Relaxed structures: amorphous SiO2/HfO2 with an oxide layer of 50% W and 50% Yb

Each slab has the added oxide between SiO2 below and HfO2 above. Learned potentials melted, quenched and relaxed it. DFT then relaxed only its middle, for up to 12 steps.

A slab (Hf24O114Si24W4Yb4), relaxed in r2SCAN:
170
Lattice="10.5 0 0 0 10.5 0 0 0 30" pbc="T T F"
O 3.533 9.895 5.202
O 1.272 0.677 5.291
O 3.287 2.171 5.258
O 9.991 2.781 5.645
O 3.229 7.18 5.551
Si 2.821 0.724 5.805
O 2.45 4.68 5.769
O 5.011 3.895 5.946
O 9.232 0.253 5.994
Si 0.002 1.269 6.052
O 7.404 2.807 6.101
Si 3.462 3.5 6.165
Si 3.416 8.642 6.232
Si 2.376 6.126 6.463
Si 8.826 3.444 6.573
O 0.836 6.633 6.625
O 8.62 5.064 6.671
Si 6.089 3.212 6.949
O 1.993 8.897 7.028
O 7.237 9.408 7.12
O 4.726 8.61 7.166
Si 8.752 9.887 7.293
O 3.221 0.674 7.411
O 6.768 6.92 7.365
O 9.786 8.64 7.466
O 0.48 1.343 7.611
Si 0.744 7.982 7.555
O 5.498 1.942 7.771
O 3.233 3.182 7.764
Si 7.53 5.58 7.787
Si 6.188 8.374 7.783
O 6.457 4.384 8
O 3.021 6.167 7.978
O 9.069 2.975 8.115
Si 3.953 1.817 8.313
O 8.807 0.345 8.613
Si 9.789 1.639 8.672
O 1.053 7.441 9.077
O 8.116 6.173 9.24
Si 2.311 6.458 9.436
O 6.206 8.115 9.415
O 3.829 1.417 9.817
O 2.061 4.978 10.04
O 10.324 2.054 10.118
Si 7.176 7.055 10.31
O 3.013 7.252 10.742
O 8.253 3.598 10.959
O 6.5 5.748 11.123
Si 9.744 3.068 11.23
O 7.733 8.081 11.422
Si 1.861 4.336 11.523
O 0.22 4.29 11.634
Yb 3.265 1.057 11.685
Si 7.071 4.395 11.833
O 1.213 0.204 11.893
O 2.464 2.92 11.858
O 5.879 3.262 12.014
O 5.442 0.555 12.139
Si 2.747 6.991 12.329
O 9.818 2.109 12.57
O 2.479 5.427 12.585
Yb 7.198 9.683 12.666
Si 5.929 1.906 12.924
O 1.304 7.688 12.858
O 9.362 10.062 13.196
O 7.74 4.612 13.284
O 3.834 7.645 13.322
W 0.316 0.594 13.383
O 7.381 1.557 13.509
O 2.509 0.782 13.924
O 4.781 2.085 14.098
O 6.047 8.825 14.175
Yb 8.766 3.14 14.278
W 0.481 7.938 14.492
O 9.34 7.247 14.554
Si 4.836 7.898 14.594
O 0.168 1.867 14.785
Si 3.501 1.541 14.912
O 0.72 9.716 14.853
O 5.243 6.451 15.209
O 2.865 2.805 15.742
O 1.236 6.945 15.708
O 3.924 8.634 15.841
O 10.008 4.511 15.864
O 7.942 2.273 16.051
O 4.063 0.768 16.326
Si 5.901 5.606 16.423
O 7.521 5.713 16.425
Yb 0.78 2.933 16.456
Hf 9.389 6.31 16.526
O 5.245 4.128 16.561
O 9.73 8.418 16.942
O 9.989 1.387 17.369
Hf 4.215 2.705 17.406
W 3.746 9.52 17.486
O 1.914 9.926 17.546
W 7.921 1.834 17.738
O 5.471 6.318 17.83
Hf 10.391 9.989 17.822
O 6.124 1.896 17.889
O 5.649 8.973 17.875
O 2.14 2.832 18.148
O 10.153 6.153 18.386
O 8.212 0.12 18.564
Si 6.063 7.588 18.599
O 3.357 8.083 18.6
O 8.471 3.244 18.729
O 4.14 0.296 18.897
O 7.621 7.474 19.125
O 4.215 3.535 19.273
O 10.422 10.17 19.859
Hf 2.178 3.323 19.978
O 2.235 5.561 19.968
O 0.289 4.034 20.113
Hf 0.353 6.241 20.125
O 5.416 7.387 20.13
Hf 3.369 7.194 20.407
O 6.715 1.522 20.544
Hf 8.341 0.128 20.607
Hf 8.865 3.723 20.645
O 7.073 4.645 20.624
O 1.433 8 20.565
Hf 5.123 0.295 20.666
O 1.833 1.43 20.686
Hf 5.38 3.744 20.867
O 6.649 9.447 20.892
Hf 7.322 7.496 21.07
Hf 1.446 10.119 21.138
O 9.236 5.702 21.312
O 3.621 9.219 21.284
O 9.191 1.86 21.358
O 4.26 1.994 21.391
O 4.269 5.343 21.378
O 8.928 8.771 21.397
O 5.465 0.17 22.949
O 5.466 3.667 22.95
O 5.467 7.169 22.946
O 0.217 0.16 22.964
O 0.219 3.662 22.966
O 0.218 7.164 22.967
O 2.938 0.164 23.145
O 2.941 3.667 23.148
O 2.938 7.167 23.143
O 8.191 0.173 23.156
O 8.192 3.67 23.155
O 8.194 7.172 23.155
Hf 4.058 1.917 23.431
Hf 4.057 5.419 23.43
Hf 4.057 8.917 23.428
Hf 9.309 8.923 23.449
Hf 9.309 1.92 23.45
Hf 9.309 5.42 23.451
Hf 1.476 0.163 24.543
Hf 6.717 0.172 24.538
Hf 1.478 3.664 24.545
Hf 6.719 3.671 24.538
Hf 1.477 7.165 24.545
Hf 6.719 7.172 24.535
O 0.186 1.914 24.919
O 5.427 1.923 24.906
O 0.181 5.412 24.924
O 5.426 5.424 24.904
O 0.182 8.92 24.922
O 5.426 8.921 24.902
O 2.628 1.913 24.962
O 7.869 1.923 24.973
O 2.624 5.418 24.963
O 7.866 5.422 24.968
O 2.626 8.912 24.963
O 7.866 8.923 24.968

A slab (Hf24O114Si24W4Yb4), relaxed in r2SCAN:
170
Lattice="10.5 0 0 0 10.5 0 0 0 30" pbc="T T F"
O 6.418 1.572 5.334
O 4.098 6.416 5.335
O 6.151 4.342 5.36
O 1.29 6.825 5.379
O 8.534 3.008 5.507
O 9.166 7.465 5.479
O 7.341 9.453 5.641
O 0.769 2.7 5.906
Si 6.956 3.012 5.903
O 6.619 6.899 5.911
O 4.811 10.078 5.899
O 10.021 4.987 5.969
Si 5.498 5.743 5.967
Si 6.309 0.128 6.093
Si 10.364 6.546 6.109
Si 2.75 7.057 6.074
Si 7.791 7.989 6.194
Si 9.867 3.431 6.314
O 2.774 8.665 6.305
O 2.642 0.963 6.364
Si 3.431 10.082 6.728
Si 2.055 2.389 6.862
O 3.116 3.634 6.883
O 6.863 2.955 7.537
O 5.06 5.32 7.474
O 2.64 6.227 7.468
O 6.517 0.387 7.678
O 10.346 6.828 7.721
Si 3.524 4.917 7.827
O 8.091 8.083 7.802
O 9.66 3.035 7.889
O 3.594 10.123 8.334
O 1.585 2.335 8.42
Si 6.589 1.735 8.564
Si 9.029 7.041 8.641
O 8.13 5.674 8.815
O 5.14 2.188 9.132
Si 0.286 3.085 9.077
O 3.654 4.437 9.438
O 0.755 4.594 9.451
O 7.822 1.663 9.568
O 9.621 7.906 9.861
Si 3.056 9.703 9.875
Si 4.836 3.433 10.106
O 1.353 9.61 10.103
O 5.974 4.588 10.205
O 2.001 6.808 10.166
Si 7.455 5.268 10.268
O 3.926 8.446 10.389
O 10.253 2.487 10.466
Si 1.192 5.56 10.681
Si 10.37 9.113 10.666
O 3.583 0.448 10.801
O 9.148 10.222 10.773
O 7.091 6.756 10.894
Si 7.957 0.817 10.954
Yb 3.858 6.508 10.998
O 6.357 0.454 11.132
O 8.366 4.277 11.136
O 4.694 2.649 11.533
O 10.323 5.949 11.487
Si 4.868 0.976 11.621
Si 9.375 3.101 11.732
O 2.241 4.98 11.84
O 8.39 1.853 12.124
O 10.474 8.465 12.188
Si 6.772 7.272 12.42
Si 9.939 7.006 12.635
O 5.38 6.489 12.756
O 6.5 8.824 12.816
O 10.337 3.563 12.903
O 8.303 6.983 13.065
O 4.829 0.434 13.153
Yb 1.381 4.65 13.785
Si 5.47 9.617 13.857
O 0.006 6.387 14.031
O 4.273 8.49 14.175
O 3.37 5.679 14.445
O 8.101 4.37 14.727
W 4.655 6.836 14.919
O 6.446 6.556 15.14
O 1.759 3.084 15.248
O 1.363 8.806 15.192
Yb 8.606 6.452 15.256
O 6.148 9.894 15.275
O 8.082 1.437 15.439
O 8.942 8.648 15.439
W 8.151 3.135 16.017
O 3.168 0.759 16.085
W 0.105 8.75 16.339
W 2.688 2.34 16.576
Yb 7.667 10.145 16.584
O 4.107 3.47 16.662
O 4.367 7.109 16.657
O 10.098 0.004 16.833
O 9.716 3.507 16.835
O 10.181 6.921 16.771
O 6.759 3.415 17.085
O 1.549 2.289 18.093
O 6.849 0.953 18.177
O 0.941 8.717 18.192
O 6.277 8.796 18.379
Hf 5.044 3.807 18.471
O 6.202 5.496 18.456
O 8.944 8.808 18.524
O 4.106 1.776 18.609
O 0.956 5.297 18.593
O 8.944 5.312 18.646
O 3.729 5.364 18.607
O 3.771 8.914 18.619
O 9.352 1.773 18.791
Hf 4.96 7.12 18.755
Hf 10.263 3.651 18.878
Hf 10.246 6.936 18.868
Hf 5.123 10.484 18.911
Hf 10.201 10.457 18.878
O 6.512 3.373 19.872
O 1.329 0.157 19.967
Hf 7.68 1.698 20
Hf 2.58 1.904 20.026
Hf 7.52 5.28 20.033
Hf 2.401 8.831 20.032
Hf 2.371 5.305 20.061
Hf 7.559 8.754 20.064
O 1.235 7.155 20.235
O 1.245 3.469 20.301
O 6.425 7.085 20.293
O 6.419 0.018 20.437
O 3.791 3.594 20.435
O 3.749 0.085 20.543
O 8.954 3.586 20.514
O 3.734 7.106 20.474
O 8.962 7.079 20.496
O 8.975 10.45 20.514
O 2.586 1.811 22.149
O 2.586 5.314 22.149
O 2.587 8.811 22.149
O 7.836 1.811 22.152
O 7.836 5.312 22.151
O 7.837 8.81 22.151
O 5.115 1.81 22.347
O 5.115 5.31 22.346
O 10.364 5.308 22.349
O 5.115 8.811 22.346
O 10.365 8.809 22.348
O 10.364 1.808 22.351
Hf 4.004 0.062 22.633
Hf 9.254 0.057 22.636
Hf 4.003 3.561 22.632
Hf 9.252 3.558 22.637
Hf 4.002 7.06 22.631
Hf 9.252 7.058 22.637
Hf 1.34 1.808 23.736
Hf 6.589 1.809 23.737
Hf 1.34 5.307 23.736
Hf 6.589 5.309 23.736
Hf 1.341 8.807 23.735
Hf 6.588 8.81 23.735
O 2.637 0.06 24.105
O 7.886 0.059 24.109
O 2.635 3.56 24.104
O 7.885 3.561 24.11
O 2.636 7.061 24.107
O 7.885 7.06 24.111
O 0.195 0.057 24.162
O 5.444 0.061 24.158
O 0.194 3.558 24.164
O 5.444 3.561 24.16
O 0.196 7.058 24.161
O 5.444 7.061 24.158

A slab (Hf24O114Si24W4Yb4), relaxed in r2SCAN:
170
Lattice="10.5 0 0 0 10.5 0 0 0 30" pbc="T T F"
O 2.559 4.74 5.334
O 4.433 6.752 5.348
O 5.259 4.156 5.404
O 10.474 4.151 5.671
Si 4.066 5.213 5.782
O 2.59 8.597 5.78
O 5.133 9.379 5.844
O 5.955 1.586 5.888
O 7.864 3.404 6.082
O 10.284 9.016 6.059
Si 4.122 8.143 6.187
Si 6.244 3.152 6.268
Si 1.242 4.993 6.286
O 0.971 6.608 6.317
O 7.634 10.082 6.345
Si 6.064 0.06 6.502
Si 1.165 8.214 6.488
Si 9.262 3.897 6.746
Si 8.955 9.348 6.984
O 3.843 5.244 7.381
O 9.126 5.378 7.388
O 8.441 7.936 7.558
O 5.896 3.523 7.814
O 1.379 4.453 7.837
O 4.256 7.725 7.785
O 5.434 0.229 8.002
O 9.848 2.943 7.96
O 1.408 8.662 8.021
O 6.817 6.023 8.162
Si 8.358 6.497 8.238
O 9.446 10.3 8.198
Si 3.867 6.323 8.575
Si 0.545 3.571 8.935
Si 6.134 4.733 8.875
Si 5.773 0.336 9.619
Si 8.777 0.369 9.576
O 4.977 5.568 9.609
O 2.676 6.172 9.621
Si 1.6 8.975 9.581
O 7.289 10.291 9.618
O 1.566 2.58 9.667
O 8.899 6.581 9.737
O 1.49 0.046 9.896
O 7.263 4.194 9.895
O 8.616 1.929 9.957
O 10.02 4.128 10.1
O 3.055 8.56 10.157
O 5.519 1.791 10.304
Si 8.576 3.453 10.44
O 0.518 8.067 10.361
O 5.1 9.866 10.733
Si 1.7 1.39 10.805
O 9.623 10.297 10.792
Si 9.813 7.166 10.903
O 3.207 1.293 11.387
Yb 3.703 5.652 11.439
Si 4 8.924 11.396
Si 4.562 2.169 11.634
O 4.128 3.697 11.598
O 8.87 8.111 11.843
O 10.427 6.032 11.85
O 4.857 7.595 11.921
O 0.662 1.618 12
O 8.315 3.565 12.087
Si 9.516 9.559 12.186
O 6.228 5.586 12.452
O 3.017 9.29 12.646
O 5.316 1.836 13.047
Si 7.399 4.636 13.028
O 2.551 6.639 13.042
O 0.399 9.307 12.99
O 8.572 10.491 13.142
Si 10.168 5.655 13.414
Yb 9.955 2.362 13.508
O 8.518 5.672 13.649
W 1.8 8.177 13.624
O 0.266 4.233 13.727
W 5.815 7.327 13.703
O 7.262 8.427 13.984
O 7.018 3.704 14.306
O 0.2 6.961 14.257
O 4.625 8.314 14.424
Si 7.942 9.851 14.527
Hf 5.931 2.022 14.945
O 5.822 6.071 14.969
O 6.852 0.336 15.128
O 2.094 8.488 15.279
O 9.591 1.481 15.354
O 9.114 9.396 15.525
O 4.227 1.518 15.776
O 1.636 0.569 16.138
Yb 7.282 5.043 16.186
O 9.385 5.114 16.191
Yb 9.742 7.352 16.223
O 1.056 3.458 16.549
Hf 10.201 0.274 16.739
O 6.734 3.016 16.749
O 7.638 7.176 16.789
W 3.104 0.947 17.139
W 0.154 4.544 17.526
O 0.886 6.252 17.502
O 10.472 8.883 17.524
O 3.838 9.976 17.851
O 3.217 2.56 18.007
O 9.017 0.947 18.298
O 9.037 3.783 18.422
Hf 7.417 2.332 18.549
O 5.541 6.275 18.545
O 5.74 1.331 18.604
O 9.132 6.336 18.632
O 1.711 0.799 18.681
Hf 7.333 7.475 18.729
O 2.17 8.21 19.119
O 5.959 8.899 19.133
O 0.86 4.035 19.249
Hf 0.198 7.714 19.213
Hf 4.131 7.84 19.159
O 8.67 8.785 19.479
Hf 2.287 2.707 19.805
O 7.047 3.817 19.903
Hf 5.464 0.132 20.105
Hf 9.295 0.057 20.19
O 3.833 3.864 20.179
Hf 5.368 5.013 20.211
Hf 8.963 5.073 20.175
Hf 2.138 10.059 20.241
O 7.421 0.968 20.547
O 0.341 9.239 20.54
O 3.968 9.245 20.547
O 3.63 1.198 20.607
O 7.365 6.333 20.557
O 4.081 6.577 20.643
O 0.424 1.341 20.684
O 0.054 6.336 20.67
O 2.077 5.233 22.277
O 5.579 5.233 22.277
O 9.08 5.233 22.276
O 2.079 10.482 22.279
O 5.577 10.482 22.279
O 9.081 10.482 22.279
O 2.079 2.507 22.471
O 5.579 2.508 22.473
O 9.076 2.508 22.471
O 2.078 7.759 22.469
O 5.579 7.759 22.472
O 9.078 7.759 22.471
Hf 0.327 1.393 22.761
Hf 3.828 1.393 22.762
Hf 7.327 1.393 22.762
Hf 0.327 6.643 22.759
Hf 3.828 6.644 22.759
Hf 7.328 6.644 22.76
Hf 2.079 3.979 23.86
Hf 5.579 3.98 23.86
Hf 9.078 3.98 23.86
Hf 2.079 9.229 23.861
Hf 5.579 9.229 23.862
Hf 9.08 9.229 23.862
O 0.329 0.024 24.236
O 3.828 0.023 24.237
O 7.328 0.022 24.236
O 0.327 5.274 24.234
O 3.827 5.273 24.234
O 7.33 5.273 24.233
O 0.328 2.832 24.283
O 3.828 2.832 24.286
O 7.328 2.831 24.289
O 0.329 8.081 24.285
O 3.827 8.081 24.285
O 7.329 8.081 24.287

A slab (Hf24O114Si24W4Yb4), relaxed in r2SCAN:
170
Lattice="10.5 0 0 0 10.5 0 0 0 30" pbc="T T F"
O 8.712 0.802 5.269
O 3.571 0.845 5.436
O 0.924 1.578 5.384
O 3.072 6.178 5.425
O 9.361 3.34 5.511
O 2.744 3.464 5.525
O 8.337 8.736 5.71
O 6.132 10.405 5.667
Si 9.87 1.815 5.849
O 0.664 5.128 5.832
O 8.807 6.131 5.92
O 4.128 8.732 5.895
Si 2.43 1.911 5.953
Si 7.721 10.218 6.013
Si 2.249 4.91 6.073
Si 4.583 10.281 6.194
Si 9.651 4.77 6.255
Si 3.612 7.319 6.481
Si 8.448 7.494 6.751
O 4.711 6.505 7.359
O 7.008 7.413 7.445
O 9.931 1.533 7.452
O 2.352 7.602 7.491
O 2.51 1.845 7.58
O 7.852 10.403 7.625
O 2.392 4.998 7.698
O 4.439 0.126 7.797
O 9.295 4.494 7.827
O 9.434 7.773 8.029
O 7.606 2.42 8.121
O 6.715 4.896 8.209
Si 6.062 6.389 8.22
Si 8.604 1.15 8.306
Si 2.115 6.365 8.53
Si 3.667 1.329 8.599
Si 7.96 3.932 8.58
O 4.771 2.489 8.975
Si 10.456 8.048 9.226
O 1.185 9.148 9.169
O 0.701 6.59 9.305
O 5.759 6.917 9.716
O 2.896 0.639 9.841
O 8.975 0.724 9.803
O 3.158 6.356 9.752
O 8.359 4.022 10.149
O 9.548 8.606 10.447
Si 1.879 10.004 10.386
Si 4.564 3.15 10.52
Si 4.545 6.231 10.54
O 5.004 4.69 10.632
O 2.977 3.142 10.956
Si 9.519 10.183 10.954
O 0.598 0.082 11.189
O 0.186 3.158 11.223
O 2.804 9.118 11.391
O 5.623 2.382 11.501
Si 9.196 3.77 11.502
O 4.297 6.965 11.943
Si 1.672 3.217 11.951
O 8.634 10.332 12.24
O 9.507 5.168 12.31
O 8.159 2.879 12.425
Si 3.133 7.966 12.466
O 1.701 7.171 12.646
O 1.749 1.84 12.83
Si 6.605 2.53 12.794
O 1.714 4.481 12.957
W 0.174 6.305 13.266
O 9.631 7.647 13.497
O 6.495 1.192 13.771
O 5.922 3.507 13.926
O 3.678 8.529 13.879
Yb 8.442 0.157 14.229
O 3.711 1.448 14.236
O 0.099 0.401 14.428
W 1.627 1.268 14.607
O 0.493 5.808 14.938
O 3.943 6.111 14.886
O 6.06 7.845 14.957
W 5.105 2.138 15.094
Yb 2.43 4.753 15.122
Si 4.42 7.619 15.059
O 1.266 2.799 15.376
O 8.461 1.965 15.481
O 8.302 9.274 15.818
O 2.369 0.257 15.963
O 4.19 3.466 16.005
Si 7.14 8.18 16.12
O 5.521 1.136 16.472
O 3.945 8.176 16.498
O 8.122 6.95 16.631
O 1.034 8.307 16.958
O 9.136 4.112 17.112
W 8.913 2.251 17.174
O 6.073 4.928 17.246
O 10.366 1.207 17.307
O 2.376 4.902 17.29
Hf 2.593 9.347 17.279
O 6.367 8.641 17.438
Yb 9.66 8.332 17.649
Hf 4.277 4.539 17.89
Hf 7.786 5.436 17.915
O 7.45 1.745 18.092
Yb 0.752 4.49 18.64
O 9.768 6.3 18.813
O 4.357 6.379 18.946
O 4.289 9.829 18.917
O 1.847 2.632 19.028
O 4.581 2.85 18.991
O 1.787 10.083 18.975
O 9.777 2.782 19.14
O 9.535 9.977 19.064
Hf 5.594 8.106 19.151
Hf 5.735 1.008 19.339
O 7.264 6.981 19.41
Hf 0.591 1.104 19.462
O 7.68 4.545 19.78
O 6.67 9.708 19.876
O 2.115 4.832 20.202
O 7.213 1.487 20.62
Hf 3.179 2.893 20.595
Hf 8.787 6.346 20.608
O 2.151 8.008 20.626
Hf 3.025 9.797 20.633
Hf 8.532 2.999 20.68
Hf 3.287 6.367 20.708
Hf 8.45 10.044 20.682
O 1.983 1.082 20.991
O 4.533 1.126 20.979
O 9.755 1.141 21.129
O 4.662 8.122 21.075
O 9.351 8.198 21.12
O 4.399 4.569 21.2
O 9.799 4.653 21.18
O 3.323 2.884 22.764
O 8.577 2.902 22.763
O 3.328 6.373 22.77
O 8.58 6.402 22.762
O 3.322 9.896 22.773
O 8.575 9.891 22.771
O 0.6 2.895 22.965
O 5.852 2.893 22.951
O 0.607 6.396 22.962
O 5.853 6.389 22.953
O 0.601 9.892 22.978
O 5.847 9.894 22.967
Hf 4.732 4.639 23.247
Hf 9.988 4.648 23.249
Hf 4.731 1.145 23.253
Hf 9.988 1.145 23.256
Hf 4.739 8.139 23.251
Hf 9.988 8.143 23.26
Hf 7.316 2.897 24.344
Hf 7.321 6.393 24.344
Hf 2.072 2.891 24.352
Hf 2.071 6.387 24.354
Hf 2.072 9.891 24.361
Hf 7.319 9.895 24.352
O 3.362 1.144 24.73
O 8.608 1.151 24.718
O 3.361 4.63 24.724
O 8.608 4.652 24.714
O 3.363 8.135 24.718
O 8.611 8.144 24.727
O 0.921 1.145 24.786
O 6.169 1.15 24.776
O 0.918 4.645 24.782
O 6.167 4.644 24.773
O 0.923 8.137 24.791
O 6.172 8.14 24.775

A slab (Hf24O114Si24W4Yb4), relaxed in r2SCAN:
170
Lattice="10.5 0 0 0 10.5 0 0 0 30" pbc="T T F"
O 4.519 5.859 5.287
O 6.736 7.377 5.426
O 4.384 8.617 5.389
O 4.951 3.143 5.622
O 5.227 0.574 5.824
O 8.844 5.83 5.764
Si 5.155 7.275 5.81
O 8.979 3.137 5.963
O 2.621 10.382 6.076
O 0.638 4.596 6.221
Si 4.517 4.554 6.278
Si 4.161 9.939 6.295
Si 8.043 7.101 6.361
O 9.036 8.365 6.423
O 8.569 0.456 6.47
O 1.422 2.11 6.531
Si 9.541 4.578 6.48
Si 5.426 1.963 6.639
Si 8.461 1.982 6.985
O 3.075 4.313 6.971
Si 1.598 0.597 7.112
Si 1.624 3.633 7.085
O 6.899 2.22 7.204
Si 9.264 9.726 7.259
O 0.322 10.137 7.304
O 5.689 4.797 7.385
O 5.017 7.252 7.437
O 7.51 6.721 7.859
O 4.37 9.854 7.935
O 4.508 1.939 7.993
O 9.303 4.631 8.114
Si 6.006 6.187 8.157
O 9.339 2.092 8.366
O 2.257 0.732 8.59
O 1.1 3.578 8.638
O 8.564 9.489 8.727
Si 3.866 0.668 8.776
Si 10.008 3.449 8.998
O 5.708 5.821 9.721
O 2.665 6.142 10.048
O 6.585 3.221 10.172
Si 9.335 9.433 10.21
O 4.255 0.745 10.329
O 9.286 3.621 10.437
O 10.334 0.244 10.481
O 10.149 7.998 10.538
O 3.107 8.97 10.582
Si 5.851 4.576 10.763
Si 7.878 3.406 11.194
W 2.932 7.269 11.313
O 8.107 9.456 11.254
Si 3.452 10.358 11.4
O 0.818 2.779 11.611
Si 0.596 1.139 11.666
O 7.201 4.875 11.728
O 4.656 4.229 11.778
O 2.079 0.521 11.869
O 0.023 5.505 12.002
Si 10.395 7.161 11.969
O 4.43 6.934 12.136
O 8.006 2.19 12.234
O 1.448 7.537 12.432
Si 0.806 4.137 12.599
O 4.431 9.996 12.636
O 2.362 4.54 12.841
Si 8.018 8.93 12.799
O 10.195 0.879 12.969
O 9.305 7.859 12.958
O 6.699 8.175 13.193
Si 3.906 4.165 13.269
Si 8.671 1.252 13.4
Yb 6.425 6.161 13.64
O 7.998 10.319 13.663
O 0.144 3.721 14.004
O 4.189 2.781 14.063
O 7.962 4.886 14.241
O 4.533 5.325 14.219
W 4.363 9.742 14.493
O 2.653 10.135 14.732
O 8.679 2.098 14.752
Si 10.056 2.834 15.245
O 4.574 8.133 15.159
O 5.291 0.454 15.402
O 0.565 1.661 15.62
O 6.48 6.383 15.865
O 2.158 6.718 15.872
Hf 4.677 2.577 16.03
O 9.759 6.322 15.965
Hf 7.923 5.019 16.113
Yb 4.422 6.08 16.333
Hf 1.679 0.367 16.5
O 9.661 3.721 16.539
O 3.576 4.114 16.501
O 6.452 3.594 16.6
O 3.158 1.525 16.831
W 0.68 6.979 16.793
O 0.14 8.759 16.766
O 2.839 9.213 17.153
O 0.74 5.568 18.087
O 0.876 0.202 18.314
O 8.175 5.069 18.312
O 4.978 2.383 18.432
O 4.967 5.088 18.387
O 4.624 7.598 18.377
O 8.48 7.728 18.55
O 8.401 10.292 18.463
O 1.168 2.83 18.608
Yb 3.138 3.637 18.556
O 4.809 10.085 18.616
O 8.27 2.55 18.666
Hf 9.9 3.772 18.683
O 1.449 7.863 18.687
Yb 6.701 9.018 18.745
Hf 6.546 3.728 18.785
W 3.306 8.938 18.851
Hf 10.006 9.16 18.862
Hf 4.86 1.121 20.042
Hf 1.203 1.307 20.012
O 2.922 5.278 19.975
Hf 4.827 6.263 20.017
Hf 8.275 6.353 20.002
O 2.867 10.337 20.02
Hf 8.308 1.09 20.064
Hf 1.205 6.341 20.066
O 10.003 5.171 20.206
O 6.576 5.157 20.298
O 6.591 10.497 20.278
O 3.088 2.346 20.441
O 6.504 7.666 20.406
O 10.069 10.481 20.4
O 6.46 2.482 20.503
O 10.024 2.506 20.487
O 10.083 7.74 20.484
O 3.182 7.767 20.461
O 1.302 1.31 22.149
O 1.298 6.566 22.124
O 4.792 6.561 22.128
O 8.29 6.563 22.125
O 4.794 1.308 22.15
O 8.289 1.307 22.151
O 1.298 3.836 22.334
O 4.794 3.834 22.344
O 8.294 3.833 22.34
O 1.301 9.093 22.322
O 4.803 9.091 22.325
O 8.298 9.091 22.323
Hf 3.046 2.718 22.636
Hf 6.543 2.72 22.637
Hf 10.047 2.722 22.632
Hf 3.05 7.974 22.604
Hf 6.549 7.973 22.607
Hf 10.049 7.976 22.602
Hf 1.301 0.052 23.726
Hf 4.801 0.052 23.729
Hf 8.299 0.052 23.728
Hf 1.297 5.314 23.713
Hf 4.794 5.314 23.72
Hf 8.296 5.314 23.715
O 3.048 1.346 24.111
O 6.543 1.348 24.112
O 10.048 1.347 24.102
O 10.048 4.167 24.149
O 3.043 6.606 24.081
O 6.543 6.606 24.083
O 10.045 6.606 24.074
O 3.052 9.402 24.14
O 6.553 9.403 24.146
O 10.05 9.404 24.14
O 3.042 4.164 24.157
O 6.546 4.167 24.155
